Relaxed crystal structures

TiNbFe4 (P-3m1), relaxed in r2SCAN:
{"group": "P-3m1", "cell": {"a": 4.86, "c": 7.936}, "sites": [["Ti", "2d", "1/3", "2/3", 0.0579], ["Nb", "2d", "1/3", "2/3", 0.4394], ["Fe", "1a", 0, 0, 0], ["Fe", "1b", 0, 0, 0.5], ["Fe", "6i", 0.1686, 0.8314, 0.7523]]}

TiNbFe4 (P-3m1), relaxed in PBEsol:
{"group": "P-3m1", "cell": {"a": 4.674, "c": 7.705}, "sites": [["Ti", "2d", "1/3", "2/3", 0.0589], ["Nb", "2d", "1/3", "2/3", 0.4302], ["Fe", "1a", 0, 0, 0], ["Fe", "1b", 0, 0, 0.5], ["Fe", "6i", 0.1703, 0.8297, 0.7518]]}

FeCu3Al6 (P3m1), relaxed in r2SCAN:
{"group": "P3m1", "cell": {"a": 4.082, "c": 9.948}, "sites": [["Fe", "1a", 0, 0, 0], ["Cu", "1a", 0, 0, 0.4963], ["Cu", "1b", "1/3", "2/3", 0.1493], ["Cu", "1b", "1/3", "2/3", 0.6449], ["Al", "1a", 0, 0, 0.2431], ["Al", "1a", 0, 0, 0.7578], ["Al", "1b", "1/3", "2/3", 0.3942], ["Al", "1b", "1/3", "2/3", 0.9002], ["Al", "1c", "2/3", "1/3", 0.0474], ["Al", "1c", "2/3", "1/3", 0.5745]]}
